Relaxed structures: Fm-3m Cu(111) on R-3m CuGaO2(01-12)

10 cells of Cu(111) on 3 of CuGaO2(01-12), with [2-31] along [20-2-1]; the film is strained by +0.0% and −3.9% in the plane and +1.3% along its normal. The learned potential PET-MAD placed the film on the substrate, for up to three pairs of terminations. DFT then relaxed up to 6 Å on each side of the interface, with the rest of the substrate held and the rest of the film rigid, and the same atoms of each slab alone.

The interface (Cu87Ga27O54), relaxed in r2SCAN+rVV10:
168
Lattice="2.96 5.9763 0 -5.92 5.9763 0 0 0 46.08" pbc="T T F"
O -0.001 1.851 6.614
O -2.961 7.828 6.614
O -0.001 7.828 6.614
Cu 0.001 0.082 7.184
Ga -1.481 2.864 7.201
Cu -2.959 6.058 7.184
Cu 0.001 6.058 7.184
Ga -4.441 8.841 7.201
Ga -1.481 8.841 7.201
O -2.959 4.229 7.568
O 0.001 4.229 7.568
O -2.959 10.205 7.568
O -1.479 2.615 9.118
O -4.439 8.591 9.118
O -1.479 8.591 9.118
Ga -2.96 3.848 9.553
Ga 0 3.848 9.553
Cu -4.437 6.814 9.619
Cu -1.477 6.814 9.619
Cu 1.483 6.814 9.619
Ga -2.96 9.824 9.553
O -4.439 5.037 10.092
O -1.479 5.037 10.092
O 1.481 5.037 10.092
O -2.96 3.352 11.491
O 0 3.352 11.491
O -2.96 9.328 11.491
Cu 0 1.578 12.02
Ga -4.44 4.566 12.02
Ga -1.48 4.566 12.02
Ga 1.48 4.566 12.02
Cu -2.96 7.554 12.02
Cu 0 7.554 12.02
O -2.96 5.78 12.55
O 0 5.78 12.55
O -2.96 11.757 12.55
O -1.48 4.085 13.947
O 1.48 4.085 13.947
O -1.48 10.061 13.947
Cu -1.48 2.311 14.477
Ga -2.96 5.299 14.477
Ga 0 5.299 14.477
Cu -4.44 8.287 14.477
Cu -1.48 8.287 14.477
Ga -2.96 11.276 14.477
O -4.44 6.513 15.006
O -1.48 6.513 15.006
O 1.48 6.513 15.006
O -2.96 4.818 16.404
O 0 4.818 16.404
O -2.96 10.794 16.404
Cu -2.96 3.044 16.933
Cu 0 3.044 16.933
Ga -4.44 6.032 16.933
Ga -1.48 6.032 16.933
Ga 1.48 6.032 16.933
Cu -2.96 9.021 16.933
O 0 1.27 17.462
O -2.96 7.247 17.462
O 0 7.247 17.462
O -4.44 5.551 18.86
O -1.48 5.551 18.86
O 1.48 5.551 18.86
Ga 0 0.789 19.389
Cu -1.48 3.777 19.389
Cu 1.48 3.777 19.389
Ga -2.96 6.765 19.389
Ga 0 6.765 19.389
Cu -1.48 9.754 19.389
O -1.48 2.003 19.919
O -4.44 7.98 19.919
O -1.48 7.979 19.919
O 0 0.308 21.316
O -2.96 6.284 21.316
O 0 6.284 21.316
Ga -1.48 1.522 21.846
Cu -2.96 4.51 21.846
Cu 0 4.51 21.846
Ga -4.44 7.498 21.846
Ga -1.48 7.498 21.846
Cu -2.96 10.486 21.846
O 0.001 2.736 22.363
O -2.961 8.712 22.362
O 0.001 8.71 22.36
O -4.439 7.031 23.77
O -1.481 7.024 23.769
O 1.482 7.026 23.77
Ga 0.003 2.278 24.288
Cu -1.483 5.248 24.262
Cu -4.439 5.252 24.255
Cu 1.485 5.251 24.273
Ga 0.001 8.242 24.283
Ga -2.963 8.251 24.287
O -1.481 3.48 24.789
O 1.481 3.485 24.81
O -1.478 9.456 24.775
O -0.002 1.825 26.218
O -2.952 7.799 26.224
O -0.005 7.792 26.225
Ga -1.484 3.054 26.73
Ga -1.48 9.046 26.712
Cu 0.019 0.064 26.764
Ga 1.483 3.063 26.765
Cu -2.921 6.031 26.782
Cu -0.031 6.038 26.855
O -2.965 4.233 27.138
O -0.011 4.228 27.218
O -2.936 10.23 27.162
Cu -0.243 1.137 29.157
Cu -3.179 4.129 29.193
Cu 0.937 5.337 29.233
Cu -1.422 5.961 29.187
Cu -3.798 6.534 29.168
Cu 0.359 7.703 29.156
Cu -2.63 10.685 29.178
Cu -0.801 3.503 29.26
Cu -2.01 8.282 29.259
Cu -4.376 8.848 29.34
Cu -5.125 6.053 31.24
Cu 0.191 2.466 31.333
Cu -2.172 3.074 31.267
Cu 1.98 4.273 31.296
Cu -0.391 4.864 31.284
Cu -2.755 5.459 31.251
Cu 1.391 6.66 31.266
Cu -0.974 7.249 31.288
Cu -3.345 7.838 31.335
Cu -1.573 9.654 31.264
Cu -4.09 4.999 33.346
Cu -0.543 8.583 33.346
Cu -1.143 2.006 33.36
Cu 0.646 3.805 33.368
Cu -1.725 4.397 33.353
Cu 2.424 5.599 33.353
Cu 0.055 6.191 33.353
Cu -2.313 6.779 33.359
Cu -4.69 7.378 33.365
Cu -2.904 9.185 33.36
Cu -0.13 0.959 35.439
Cu -0.722 3.35 35.439
Cu -3.09 3.947 35.439
Cu 1.054 5.143 35.439
Cu -1.314 5.74 35.439
Cu -3.682 6.338 35.439
Cu 0.462 7.533 35.439
Cu -1.906 8.131 35.439
Cu -4.274 8.728 35.439
Cu -2.498 10.521 35.439
Cu 0.274 2.325 37.492
Cu -2.094 2.922 37.492
Cu -0.318 4.715 37.492
Cu -2.686 5.313 37.492
Cu -5.053 5.91 37.492
Cu 1.458 6.508 37.492
Cu -0.91 7.106 37.492
Cu -3.278 7.703 37.492
Cu -1.502 9.496 37.492
Cu -3.87 10.094 37.492
Cu -1.091 1.902 39.547
Cu 0.685 3.695 39.547
Cu -1.683 4.293 39.547
Cu -4.051 4.891 39.547
Cu 2.461 5.488 39.547
Cu 0.093 6.086 39.547
Cu -2.275 6.683 39.547
Cu -4.643 7.281 39.547
Cu -0.499 8.476 39.547
Cu -2.867 9.074 39.547

The strained slab of Fm-3m Cu(111) alone (Cu60), relaxed in r2SCAN+rVV10:
60
Lattice="2.96 5.9763 0 -5.92 5.9763 0 0 0 24" pbc="T T F"
Cu -0.229 1.118 6.802
Cu -0.821 3.509 6.802
Cu -3.189 4.106 6.802
Cu 0.955 5.302 6.802
Cu -1.413 5.899 6.802
Cu -3.781 6.497 6.802
Cu 0.363 7.692 6.802
Cu -2.005 8.29 6.802
Cu -4.373 8.887 6.803
Cu -2.597 10.68 6.802
Cu 0.205 2.468 8.875
Cu -2.163 3.066 8.875
Cu 1.981 4.261 8.875
Cu -0.387 4.859 8.875
Cu -2.755 5.456 8.875
Cu -5.123 6.054 8.875
Cu 1.389 6.652 8.875
Cu -0.979 7.249 8.875
Cu -3.347 7.847 8.875
Cu -1.571 9.64 8.875
Cu -1.131 2.018 10.947
Cu 0.644 3.811 10.947
Cu -1.723 4.408 10.946
Cu -4.091 5.006 10.946
Cu 2.42 5.603 10.947
Cu 0.053 6.201 10.947
Cu -2.316 6.799 10.946
Cu -4.683 7.396 10.947
Cu -0.539 8.591 10.946
Cu -2.907 9.189 10.947
Cu -0.132 0.978 13.029
Cu -0.724 3.369 13.029
Cu -3.092 3.966 13.029
Cu 1.052 5.162 13.029
Cu -1.316 5.759 13.029
Cu -3.684 6.357 13.029
Cu 0.46 7.552 13.029
Cu -1.908 8.15 13.029
Cu -4.276 8.747 13.029
Cu -2.5 10.54 13.029
Cu 0.273 2.344 15.082
Cu -2.095 2.941 15.082
Cu 2.049 4.137 15.082
Cu -0.319 4.734 15.082
Cu -2.687 5.332 15.082
Cu -5.055 5.929 15.082
Cu 1.457 6.527 15.082
Cu -0.911 7.125 15.082
Cu -3.279 7.722 15.082
Cu -1.503 9.515 15.082
Cu -1.093 1.921 17.136
Cu 0.683 3.714 17.136
Cu -1.685 4.312 17.136
Cu -4.053 4.91 17.136
Cu 2.459 5.507 17.136
Cu 0.091 6.105 17.136
Cu -2.277 6.702 17.136
Cu -4.645 7.3 17.136
Cu -0.501 8.495 17.136
Cu -2.869 9.093 17.136
